Relaxed crystal structures

Ag2MgSiSe4 (I-42m), relaxed in HSEsol:
{"group": "I-42m", "cell": {"a": 5.75, "c": 11.86}, "sites": [["Ag", "4d", 0, 0.5, 0.25], ["Mg", "2a", 0, 0, 0], ["Si", "2b", 0, 0, 0.5], ["Se", "8i", 0.2259, 0.2259, 0.3868]]}

Ag16PbMg8Si7Se32 (P-42m), relaxed in HSEsol:
{"group": "P-42m", "cell": {"a": 11.543, "c": 11.932}, "sites": [["Pb", "1c", 0, 0, 0.5], ["Si", "1b", 0.5, 0.5, 0.5], ["Si", "2f", 0.5, 0, 0.5], ["Si", "4n", 0.2512, 0.2512, -0.001], ["Mg", "1a", 0, 0, 0], ["Mg", "1d", 0.5, 0.5, 0], ["Mg", "2e", 0.5, 0, 0], ["Mg", "4n", 0.2545, 0.2545, 0.4984], ["Ag", "8o", -0.0022, 0.257, 0.2439], ["Ag", "8o", 0.5011, 0.2496, 0.2509], ["Se", "4n", 0.1284, 0.1284, 0.3695], ["Se", "4n", 0.3889, 0.3889, 0.3854], ["Se", "8o", 0.613, 0.1132, 0.3877], ["Se", "4n", 0.3635, 0.3635, 0.8859], ["Se", "4n", 0.1379, 0.1379, 0.8875], ["Se", "8o", 0.3658, 0.1397, 0.1107]]}

Ag16Mg7PdSi8Se32 (P-42m), relaxed in HSEsol:
{"group": "P-42m", "cell": {"a": 11.529, "c": 11.764}, "sites": [["Pd", "1a", 0, 0, 0], ["Si", "1c", 0, 0, 0.5], ["Si", "1b", 0.5, 0.5, 0.5], ["Si", "2f", 0.5, 0, 0.5], ["Si", "4n", 0.2519, 0.2519, 0.0082], ["Mg", "1d", 0.5, 0.5, 0], ["Mg", "2e", 0.5, 0, 0], ["Mg", "4n", 0.249, 0.249, 0.4958], ["Ag", "8o", -0.0085, 0.2436, 0.2447], ["Ag", "8o", 0.5036, 0.2504, 0.2517], ["Se", "4n", 0.1112, 0.1112, 0.3836], ["Se", "4n", 0.3878, 0.3878, 0.386], ["Se", "8o", 0.6154, 0.1123, 0.388], ["Se", "4n", 0.3616, 0.3616, 0.8896], ["Se", "4n", 0.1349, 0.1349, 0.905], ["Se", "8o", 0.3644, 0.1362, 0.1187]]}

Ag15Mg8GaSi8Se32 (P-4), relaxed in HSEsol:
{"group": "P-4", "cell": {"a": 11.464, "c": 12.032}, "sites": [["Ga", "1a", 0, 0, 0], ["Ag", "1c", 0.5, 0.5, 0], ["Ag", "2g", 0, 0.5, 0.0018], ["Ag", "4h", 0.2428, 0.2425, 0.0002], ["Ag", "1b", 0, 0, 0.5], ["Ag", "1d", 0.5, 0.5, 0.5], ["Ag", "2g", 0, 0.5, 0.511], ["Ag", "4h", 0.2578, 0.2534, 0.4998], ["Mg", "4h", -0.0043, 0.252, 0.7411], ["Mg", "4h", 0.4997, 0.2501, 0.7541], ["Si", "4h", -0.0029, 0.2552, 0.2587], ["Si", "4h", 0.5005, 0.2512, 0.2468], ["Se", "4h", 0.1104, 0.3603, 0.1387], ["Se", "4h", -0.1175, 0.1399, 0.1527], ["Se", "4h", 0.1125, 0.1423, 0.3692], ["Se", "4h", -0.1139, 0.3722, 0.3685], ["Se", "4h", 0.6149, 0.3605, 0.1322], ["Se", "4h", 0.3863, 0.1357, 0.1372], ["Se", "4h", 0.6134, 0.1419, 0.3623], ["Se", "4h", 0.3887, 0.366, 0.3584]]}

Ag16Mg8RuSi7Se32 (P-42m), relaxed in HSEsol:
{"group": "P-42m", "cell": {"a": 11.513, "c": 11.849}, "sites": [["Ru", "1c", 0, 0, 0.5], ["Si", "1b", 0.5, 0.5, 0.5], ["Si", "2f", 0.5, 0, 0.5], ["Si", "4n", 0.2499, 0.2499, -0.0011], ["Mg", "1a", 0, 0, 0], ["Mg", "1d", 0.5, 0.5, 0], ["Mg", "2e", 0.5, 0, 0], ["Mg", "4n", 0.2504, 0.2504, 0.499], ["Ag", "8o", 0.0023, 0.252, 0.2488], ["Ag", "8o", 0.501, 0.2498, 0.2509], ["Se", "4n", 0.1152, 0.1152, 0.3835], ["Se", "4n", 0.3873, 0.3873, 0.3865], ["Se", "8o", 0.6136, 0.1124, 0.3868], ["Se", "4n", 0.3631, 0.3631, 0.8863], ["Se", "4n", 0.1371, 0.1371, 0.8854], ["Se", "8o", 0.3639, 0.1383, 0.1123]]}

Ag8Mg3PdSi4Se16 (P-4m2), no spin, relaxed in HSEsol:
{"group": "P-4m2", "cell": {"a": 8.15, "c": 11.655}, "sites": [["Pd", "1a", 0, 0, 0], ["Mg", "1b", 0.5, 0.5, 0], ["Mg", "2g", 0, 0.5, 0.508], ["Si", "1d", 0, 0, 0.5], ["Si", "1c", 0.5, 0.5, 0.5], ["Si", "2g", 0, 0.5, -0.0162], ["Ag", "8l", 0.232, 0.2547, 0.2463], ["Se", "4j", 0.2713, 0, 0.9065], ["Se", "4k", 0.2312, 0.5, 0.8752], ["Se", "4j", 0.2221, 0, 0.3822], ["Se", "4k", 0.2697, 0.5, 0.3884]]}

Ag8Mg3PdSi4Se16 (P-4m2), relaxed in HSEsol:
{"group": "P-4m2", "cell": {"a": 8.111, "c": 11.826}, "sites": [["Pd", "1a", 0, 0, 0], ["Mg", "1b", 0.5, 0.5, 0], ["Mg", "2g", 0, 0.5, 0.5032], ["Si", "1d", 0, 0, 0.5], ["Si", "1c", 0.5, 0.5, 0.5], ["Si", "2g", 0, 0.5, -0.0058], ["Ag", "8l", 0.2411, 0.2524, 0.2477], ["Se", "4j", 0.2692, 0, 0.8957], ["Se", "4k", 0.228, 0.5, 0.8828], ["Se", "4j", 0.2242, 0, 0.3851], ["Se", "4k", 0.2726, 0.5, 0.3874]]}

Ag16Mg7PtSi8Se32 (P-42m), relaxed in HSEsol:
{"group": "P-42m", "cell": {"a": 11.51, "c": 11.768}, "sites": [["Pt", "1a", 0, 0, 0], ["Si", "1c", 0, 0, 0.5], ["Si", "1b", 0.5, 0.5, 0.5], ["Si", "2f", 0.5, 0, 0.5], ["Si", "4n", 0.2525, 0.2525, 0.0097], ["Mg", "1d", 0.5, 0.5, 0], ["Mg", "2e", 0.5, 0, 0], ["Mg", "4n", 0.2489, 0.2489, 0.4955], ["Ag", "8o", -0.0081, 0.2432, 0.2439], ["Ag", "8o", 0.5044, 0.2504, 0.2525], ["Se", "4n", 0.1113, 0.1113, 0.383], ["Se", "4n", 0.3876, 0.3876, 0.3856], ["Se", "8o", 0.6162, 0.1122, 0.3878], ["Se", "4n", 0.3617, 0.3617, 0.8892], ["Se", "4n", 0.1344, 0.1344, 0.9069], ["Se", "8o", 0.3653, 0.1361, 0.1198]]}

Ag12Mg5PdSi6Se24 (C2), relaxed in HSEsol:
{"group": "C2", "cell": {"a": 13.076, "b": 17.259, "c": 11.516, "beta": 116.12}, "sites": [["Pd", "2a", 0, 0.0005, 0], ["Mg", "2a", 0, 0.3316, 0], ["Mg", "2a", 0, 0.6669, 0], ["Mg", "2b", 0, -0.0008, 0.5], ["Mg", "2b", 0, 0.3354, 0.5], ["Mg", "2b", 0, 0.6656, 0.5], ["Si", "4c", 0.0095, 0.1687, 0.7523], ["Si", "4c", -0.0061, 0.8309, 0.7443], ["Si", "4c", -0.0002, 0.4998, 0.7497], ["Ag", "4c", 0.2446, 0.1625, 0.1295], ["Ag", "4c", 0.2408, 0.8392, 0.1139], ["Ag", "4c", 0.2532, 0.4961, 0.1187], ["Ag", "4c", 0.2587, 0.5032, 0.6377], ["Ag", "4c", 0.2498, 0.1649, 0.6193], ["Ag", "4c", 0.2536, 0.8324, 0.6304], ["Se", "4c", -0.0944, 0.091, 0.8186], ["Se", "4c", -0.1101, 0.2418, 0.583], ["Se", "4c", 0.1185, 0.0898, 0.695], ["Se", "4c", 0.1214, 0.2442, 0.9235], ["Se", "4c", 0.0952, 0.9111, 0.9116], ["Se", "4c", 0.1134, 0.7569, 0.6945], ["Se", "4c", -0.1181, 0.9075, 0.5754], ["Se", "4c", -0.1183, 0.7563, 0.8032], ["Se", "4c", -0.1131, 0.4254, 0.8096], ["Se", "4c", -0.1149, 0.5727, 0.5756], ["Se", "4c", 0.1159, 0.4249, 0.6965], ["Se", "4c", 0.1142, 0.5758, 0.9182]]}

Ag16Mg7PdSi8Se32 (P1), relaxed in HSEsol:
{"group": "P1", "cell": {"a": 11.474, "b": 11.484, "c": 11.794, "alpha": 90.35, "beta": 90.49, "gamma": 90.74}, "sites": [["Pd", "1a", 0.0078, 0.3237, 0.2257], ["Ag", "1a", -0.0018, 0.0074, 0.013], ["Ag", "1a", 0.0018, 0.7549, 0.2526], ["Ag", "1a", 0.5003, 0.2555, 0.2548], ["Ag", "1a", 0.4958, 0.7503, 0.2438], ["Ag", "1a", 0.2423, 0.0104, 0.2588], ["Ag", "1a", 0.7722, 0.0172, 0.2416], ["Ag", "1a", 0.2094, 0.4861, 0.2397], ["Ag", "1a", 0.7512, 0.5069, 0.2573], ["Ag", "1a", 0.0027, 0.25, 0.7566], ["Ag", "1a", -0.0064, 0.7556, 0.7518], ["Ag", "1a", 0.5181, 0.2415, 0.7536], ["Ag", "1a", 0.4971, 0.7532, 0.7478], ["Ag", "1a", 0.2585, -0.0096, 0.7488], ["Ag", "1a", 0.7514, -0.003, 0.7526], ["Ag", "1a", 0.2514, 0.4976, 0.7546], ["Ag", "1a", 0.7386, 0.5074, 0.7508], ["Mg", "1a", 0.5056, -0.0002, 0.0103], ["Mg", "1a", -0.0087, 0.5157, -0.0118], ["Mg", "1a", 0.4975, 0.5027, 0.0043], ["Mg", "1a", 0.2495, 0.2457, 0.4987], ["Mg", "1a", 0.7476, 0.2387, 0.5], ["Mg", "1a", 0.2516, 0.7489, 0.4997], ["Mg", "1a", 0.7503, 0.7502, 0.5], ["Si", "1a", 0.0025, 0.0033, 0.499], ["Si", "1a", 0.4996, -0.0016, 0.4974], ["Si", "1a", -0.0013, 0.4944, 0.502], ["Si", "1a", 0.4961, 0.4979, 0.4967], ["Si", "1a", 0.2617, 0.2364, -0.0149], ["Si", "1a", 0.7562, 0.2642, 0.0081], ["Si", "1a", 0.2489, 0.7508, 0.0069], ["Si", "1a", 0.7502, 0.7545, 0.002], ["Se", "1a", 0.0991, 0.1259, 0.3816], ["Se", "1a", 0.8854, 0.8891, 0.3865], ["Se", "1a", 0.1127, 0.8849, 0.6106], ["Se", "1a", 0.8887, 0.1114, 0.6163], ["Se", "1a", 0.6124, 0.1077, 0.3799], ["Se", "1a", 0.3832, 0.8867, 0.3832], ["Se", "1a", 0.613, 0.8874, 0.6119], ["Se", "1a", 0.3913, 0.1125, 0.6133], ["Se", "1a", 0.1083, 0.6096, 0.3869], ["Se", "1a", 0.8838, 0.3789, 0.3834], ["Se", "1a", 0.1132, 0.3844, 0.6143], ["Se", "1a", 0.8857, 0.609, 0.6118], ["Se", "1a", 0.6079, 0.6158, 0.3865], ["Se", "1a", 0.3766, 0.3902, 0.3808], ["Se", "1a", 0.6134, 0.385, 0.6067], ["Se", "1a", 0.3857, 0.6096, 0.6129], ["Se", "1a", 0.3731, 0.3589, 0.8807], ["Se", "1a", 0.1403, 0.1275, 0.8805], ["Se", "1a", 0.3644, 0.1368, 0.1153], ["Se", "1a", 0.1368, 0.3623, 0.0783], ["Se", "1a", 0.8599, 0.3698, 0.8808], ["Se", "1a", 0.6501, 0.1347, 0.9013], ["Se", "1a", 0.8857, 0.1739, 0.1295], ["Se", "1a", 0.6358, 0.3709, 0.1173], ["Se", "1a", 0.3687, 0.8611, 0.8958], ["Se", "1a", 0.1393, 0.6421, 0.8819], ["Se", "1a", 0.3518, 0.6258, 0.121], ["Se", "1a", 0.1409, 0.8635, 0.1186], ["Se", "1a", 0.8636, 0.867, 0.8927], ["Se", "1a", 0.6302, 0.6415, 0.8908], ["Se", "1a", 0.862, 0.6399, 0.1152], ["Se", "1a", 0.645, 0.8678, 0.1233]]}

Ag16Mg7PdSi8Se32 (Cm), relaxed in HSEsol:
{"group": "Cm", "cell": {"a": 16.103, "b": 16.039, "c": 11.987, "beta": 90.63}, "sites": [["Pd", "2a", 0.1195, 0, 0.0885], ["Mg", "2a", 0.51, 0, 0.024], ["Mg", "4b", 0.2498, 0.2541, 0.0022], ["Mg", "2a", 0.253, 0, 0.5102], ["Mg", "2a", 0.7478, 0, 0.4921], ["Mg", "4b", -0.0011, 0.2484, 0.4943], ["Si", "2a", -0.0012, 0, 0.5106], ["Si", "2a", 0.499, 0, 0.4924], ["Si", "4b", 0.2517, 0.251, 0.4947], ["Si", "2a", 0.2637, 0, -0.0325], ["Si", "2a", 0.7576, 0, 0.0002], ["Si", "4b", 0.0045, 0.2436, 0.0001], ["Ag", "4b", 0.0903, 0.1241, 0.2633], ["Ag", "4b", 0.3598, 0.1229, 0.2412], ["Ag", "4b", 0.6293, 0.1255, 0.2411], ["Ag", "4b", 0.898, 0.1202, 0.245], ["Ag", "4b", 0.1243, 0.1367, 0.7437], ["Ag", "4b", 0.3817, 0.1282, 0.7486], ["Ag", "4b", 0.6267, 0.1159, 0.7459], ["Ag", "4b", 0.8672, 0.1192, 0.7578], ["Se", "2a", 0.1131, 0, 0.4011], ["Se", "2a", 0.8888, 0, 0.3899], ["Se", "4b", -0.0059, 0.1161, 0.6184], ["Se", "2a", 0.6105, 0, 0.378], ["Se", "2a", 0.3824, 0, 0.3828], ["Se", "4b", 0.5018, 0.1135, 0.6055], ["Se", "4b", 0.3621, 0.2511, 0.377], ["Se", "4b", 0.1362, 0.2502, 0.3826], ["Se", "4b", 0.2534, 0.141, 0.6134], ["Se", "4b", 0.25, 0.365, 0.6072], ["Se", "2a", 0.1577, 0, 0.8494], ["Se", "2a", 0.3878, 0, 0.8847], ["Se", "4b", 0.2376, 0.1041, 0.0976], ["Se", "2a", 0.6369, 0, 0.8988], ["Se", "2a", 0.871, 0, 0.8987], ["Se", "4b", 0.7596, 0.1123, 0.1202], ["Se", "4b", 0.1146, 0.2571, 0.886], ["Se", "4b", 0.8875, 0.2489, 0.8918], ["Se", "4b", 0.0041, 0.1123, 0.0839], ["Se", "4b", -0.0047, 0.353, 0.1228]]}
